Relaxed structures from a DFT study of an O vacancy holding one H in amorphous In-Ga oxide (In:Ga = 1:2)

They can include metastable forms and reference structures, such as a clean host or a free molecule. Learned potentials proposed many of the starting structures, and made any amorphous part.

A periodic cell (Ga48HIn24O107, charge +1), relaxed in r2SCAN:
180
Lattice="13.1128 0 0 0 13.1128 0 0 0 13.1128" pbc="T T T"
O 7.756 11.936 0.003
O 12.531 12.562 0.238
Ga 2.006 6.954 0.379
In 11.76 10.657 0.423
O 1.935 11.009 0.421
In 6.979 5.091 0.51
O 11.368 7.199 0.54
In 12.948 3.843 0.653
O 10.878 4.19 0.673
O 3.426 5.825 0.681
In 9.401 7.915 0.71
O 7.822 9.27 0.657
Ga 1.236 12.741 0.777
O 2.99 2.787 0.901
O 8.269 3.442 0.853
O 4.734 9.078 1.026
O 5.785 0.823 1.083
In 11.301 0.884 1.224
In 3.97 11.045 1.23
O 10.239 9.849 1.525
Ga 4.117 1.482 1.578
O 13.067 1.974 1.709
O 1.009 7.815 1.661
In 8.557 11.147 1.748
O 3.127 13.055 1.784
Ga 12.518 6.909 1.942
H 6.047 7.028 1.888
Ga 9.668 3.886 2.121
In 3.797 4.308 2.136
O 5.768 4.795 2.22
O 0.11 5.22 2.153
O 8.256 0.029 2.476
O 10.269 2.189 2.546
Ga 4.923 7.895 2.49
O 5.709 11.482 2.487
O 10.793 12.362 2.606
Ga 6.472 0.089 2.668
O 12.583 10.117 2.674
O 0.694 12.724 2.683
O 8.354 5.389 2.801
O 9.481 7.844 2.828
O 2.981 10.523 3.036
In 1.409 9.227 3.088
O 4.474 2.394 3.172
Ga 10.916 9.095 3.203
O 3.364 7.452 3.308
Ga 0.252 1.485 3.507
O 11.954 7.532 3.604
Ga 12.361 11.814 3.552
O 2.453 4.207 3.696
Ga 0.697 4.665 3.743
O 10.616 4.777 3.653
Ga 6.809 4.879 3.69
O 8.029 10.477 3.685
In 2.535 12.482 3.748
In 9.727 0.702 3.902
Ga 9.652 6.378 3.851
O 5.967 8.698 3.865
Ga 6.203 10.51 3.958
O 12.91 3.154 4.276
O 5.97 0.453 4.416
O 1.924 1.345 4.412
O 7.243 3.252 4.36
O 12.078 0.493 4.505
Ga 5.709 2.25 4.699
O 10.507 9.915 4.83
Ga 11.249 3.556 4.929
Ga 2.754 2.88 4.961
O 0.666 5.918 5.022
O 5.847 5.936 4.967
Ga 3.07 7.597 5.101
O 1.579 8.656 5.116
Ga 9.005 11.006 5.118
O 13.099 11.262 5.215
O 8.629 12.772 5.343
O 10.073 2.249 5.389
Ga 6.122 7.751 5.43
O 4.438 3.32 5.631
O 9.873 7.026 5.644
O 2.697 11.764 5.615
In 12.043 6.732 5.745
O 5.955 11.176 5.664
O 4.49 8.366 6.05
O 3.067 6.044 6.133
Ga 4.654 5.1 6.191
In 8.402 2.909 6.251
Ga 6.812 12.996 6.268
O 11.52 4.636 6.381
Ga 4.289 11.534 6.433
In 12.704 12.867 6.436
O 6.637 1.835 6.509
O 1.768 3.532 6.486
Ga 10.274 8.865 6.519
In 1.297 10.164 6.503
Ga 1.421 5.339 6.636
O 7.271 7.903 6.802
O 8.979 10.293 6.837
O 12.031 8.476 6.926
O 7.645 4.64 6.994
O 4.939 13.027 7.233
O 13.034 1.377 7.65
O 0.095 6.191 7.615
O 3.433 10.345 7.588
O 10.912 12.858 7.588
In 8.556 6.315 7.732
O 7.771 12.536 7.836
O 5.032 4.908 7.928
Ga 4.545 8.85 7.858
Ga 1.298 2.527 8.022
Ga 7.719 9.375 8.002
O 0.89 11.656 8.021
In 6.257 3.28 8.224
Ga 11.788 4.43 8.21
O 9.41 8.181 8.185
O 1.362 9.018 8.38
O 5.989 9.845 8.425
Ga 9.485 11.785 8.396
O 8.219 2.482 8.64
Ga 0.006 7.79 8.632
Ga 4.117 0.699 8.677
O 2.758 1.838 8.736
O 4.281 7.295 8.691
Ga 11.517 1.061 8.771
O 10.062 5.15 8.753
O 11.013 2.785 8.9
O 0.385 3.919 8.892
O 10.943 10.565 8.964
Ga 2.355 10.72 9.164
O 5.582 1.619 9.403
In 7.46 0.606 9.526
Ga 9.438 3.543 9.48
Ga 5.452 5.93 9.508
O 8.533 10.314 9.473
O 7.261 6.636 9.575
In 12.656 11.378 9.63
Ga 10.163 9.021 9.714
O 3.631 12.34 9.81
O 9.434 0.005 9.884
O 11.786 8.123 9.899
O 0.997 6.819 10.131
O 3.564 9.654 10.142
O 6.093 4.159 10.153
O 12.045 0.152 10.327
In 2.917 7.663 10.266
In 5.314 10.729 10.29
O 1.242 10.923 10.68
In 0.784 4.734 10.816
O 6.643 12.238 10.775
O 4.387 6.348 10.998
O 11.734 5.346 11.143
Ga 5.581 2.72 11.222
Ga 7.882 7.115 11.237
O 9.288 3.575 11.307
O 2.789 4.041 11.292
O 9.23 8.452 11.321
O 6.434 9.406 11.439
Ga 10.511 12.944 11.371
In 8.253 10.545 11.602
Ga 3.436 13.01 11.559
O 4.126 1.634 11.701
In 12.438 7.301 11.732
O 7.098 1.585 11.769
O 10.323 11.219 11.988
O 0.547 2.999 12.073
Ga 10.314 4.906 12.176
Ga 4.036 5.048 12.185
Ga 1.44 9.868 12.197
Ga 2.366 2.448 12.252
O 2.387 8.288 12.265
O 1.935 0.546 12.399
O 12.809 9.316 12.393
O 4.653 11.94 12.489
Ga 8.634 2.317 12.553
O 8.91 6.072 12.585
O 6.58 6.925 12.592
Ga 6.348 12.983 12.569
O 10.044 1.105 12.659
O 5.427 3.957 12.713
O 0.698 5.887 12.733
Ga 6.185 8.672 13.101

A periodic cell (Ga48HIn24O107, charge +1), relaxed in HSE06:
180
Lattice="13.1128 0 0 0 13.1128 0 0 0 13.1128" pbc="T T T"
Ga 6.198 8.669 -0.001
O 12.523 12.551 0.254
Ga 2.014 6.964 0.376
In 11.74 10.658 0.405
O 1.958 11.031 0.379
In 6.955 5.091 0.501
O 11.378 7.216 0.534
In 12.915 3.83 0.669
O 10.866 4.204 0.676
O 3.407 5.804 0.676
In 9.417 7.906 0.72
O 7.841 9.242 0.659
O 8.262 3.47 0.834
Ga 1.231 12.733 0.77
O 3.012 2.783 0.896
O 4.759 9.092 1.043
O 5.793 0.805 1.084
In 11.287 0.873 1.227
In 3.969 11.046 1.232
O 10.244 9.862 1.534
Ga 4.132 1.476 1.573
O 13.024 1.979 1.723
O 1.03 7.808 1.678
In 8.532 11.107 1.739
O 3.143 13.054 1.792
Ga 12.53 6.913 1.929
H 6.101 7.073 1.897
Ga 9.655 3.888 2.119
In 3.794 4.301 2.137
O 0.112 5.219 2.136
O 5.75 4.841 2.213
O 10.22 2.175 2.518
Ga 4.949 7.911 2.508
O 5.69 11.478 2.516
O 8.258 13.092 2.471
O 10.815 12.387 2.627
Ga 6.478 0.073 2.665
O 12.585 10.125 2.688
O 0.702 12.737 2.674
O 8.354 5.387 2.821
O 9.506 7.835 2.817
O 2.934 10.531 3.002
O 4.502 2.407 3.143
In 1.387 9.228 3.096
Ga 10.931 9.095 3.205
O 3.406 7.437 3.323
Ga 0.251 1.494 3.511
O 10.614 4.77 3.646
O 11.969 7.533 3.59
Ga 12.376 11.829 3.551
O 2.443 4.194 3.686
Ga 0.695 4.674 3.73
Ga 6.793 4.903 3.681
O 8.027 10.47 3.686
In 2.53 12.485 3.734
Ga 9.661 6.374 3.844
In 9.716 0.697 3.888
O 5.963 8.706 3.906
Ga 6.21 10.513 3.977
O 12.907 3.167 4.269
O 6.001 0.473 4.409
O 1.929 1.353 4.4
O 7.21 3.282 4.365
O 12.098 0.506 4.52
Ga 5.694 2.258 4.684
O 10.504 9.903 4.827
Ga 11.248 3.562 4.929
Ga 2.723 2.89 4.979
O 0.653 5.915 5.017
O 5.853 5.934 4.986
Ga 3.088 7.603 5.102
O 1.607 8.673 5.107
Ga 9.012 10.996 5.113
O -0.001 11.283 5.218
O 8.645 12.762 5.33
O 10.044 2.269 5.357
Ga 6.119 7.743 5.461
O 4.418 3.316 5.615
O 9.885 7.023 5.623
O 2.73 11.761 5.585
In 12.039 6.723 5.749
O 5.963 11.202 5.668
O 3.067 6.038 6.12
O 4.492 8.349 6.084
In 8.381 2.929 6.214
Ga 4.647 5.088 6.189
Ga 6.827 13.008 6.26
O 11.524 4.631 6.386
Ga 4.301 11.55 6.441
In 12.699 12.877 6.436
O 6.643 1.843 6.506
O 1.754 3.542 6.5
Ga 10.257 8.837 6.502
In 1.328 10.193 6.476
Ga 1.42 5.351 6.624
O 7.281 7.893 6.818
O 8.977 10.271 6.825
O 12.003 8.446 6.928
O 7.676 4.63 7.029
O 4.941 13.037 7.246
O 0.11 6.192 7.612
O 3.437 10.355 7.577
O 10.932 12.846 7.607
O 13.045 1.368 7.662
In 8.542 6.309 7.78
O 7.787 12.543 7.824
O 5.059 4.898 7.915
Ga 4.529 8.85 7.891
Ga 1.292 2.538 8.041
Ga 7.717 9.378 7.997
O 0.896 11.664 8.006
In 6.271 3.272 8.234
Ga 11.778 4.418 8.212
O 9.406 8.17 8.188
O 1.347 9.039 8.333
O 5.987 9.83 8.441
Ga 9.489 11.783 8.409
Ga 0.016 7.793 8.62
Ga 4.114 0.695 8.693
O 2.758 1.833 8.715
O 8.206 2.469 8.669
O 4.277 7.281 8.706
Ga 11.529 1.061 8.773
O 10.062 5.135 8.763
O 11.001 2.772 8.885
O 0.362 3.915 8.916
O 10.941 10.571 8.994
Ga 2.339 10.689 9.145
O 5.587 1.612 9.404
In 7.453 0.591 9.513
Ga 9.434 3.528 9.48
Ga 5.445 5.912 9.51
O 8.53 10.319 9.459
O 7.257 6.613 9.596
In 12.662 11.397 9.596
Ga 10.173 9.01 9.702
O 3.629 12.338 9.827
O 11.801 8.124 9.898
O 9.417 13.104 9.892
O 6.071 4.145 10.15
O 1.016 6.831 10.121
O 3.576 9.632 10.094
O 12.033 0.143 10.326
In 2.932 7.645 10.29
In 5.308 10.727 10.293
O 1.222 10.882 10.649
In 0.772 4.748 10.83
O 6.629 12.239 10.767
O 4.386 6.328 11.005
Ga 5.583 2.706 11.223
O 11.737 5.36 11.159
Ga 7.891 7.115 11.244
O 9.3 3.574 11.307
O 2.766 4.043 11.294
O 9.219 8.463 11.295
Ga 10.498 12.944 11.37
O 6.426 9.427 11.459
In 8.253 10.539 11.58
Ga 3.437 13.016 11.569
O 4.114 1.641 11.69
In 12.443 7.311 11.728
O 7.096 1.58 11.783
O 10.305 11.228 11.998
O 0.545 3.026 12.1
Ga 10.312 4.914 12.175
Ga 4.022 5.03 12.187
Ga 1.432 9.871 12.191
Ga 2.359 2.454 12.261
O 2.398 8.304 12.268
O 1.936 0.555 12.409
O 12.813 9.315 12.418
O 4.651 11.951 12.5
Ga 8.633 2.324 12.55
O 8.922 6.091 12.58
O 6.589 6.924 12.594
Ga 6.353 12.969 12.567
O 10.04 1.105 12.66
O 5.425 3.957 12.703
O 0.698 5.926 12.72
O 7.737 11.894 13.11
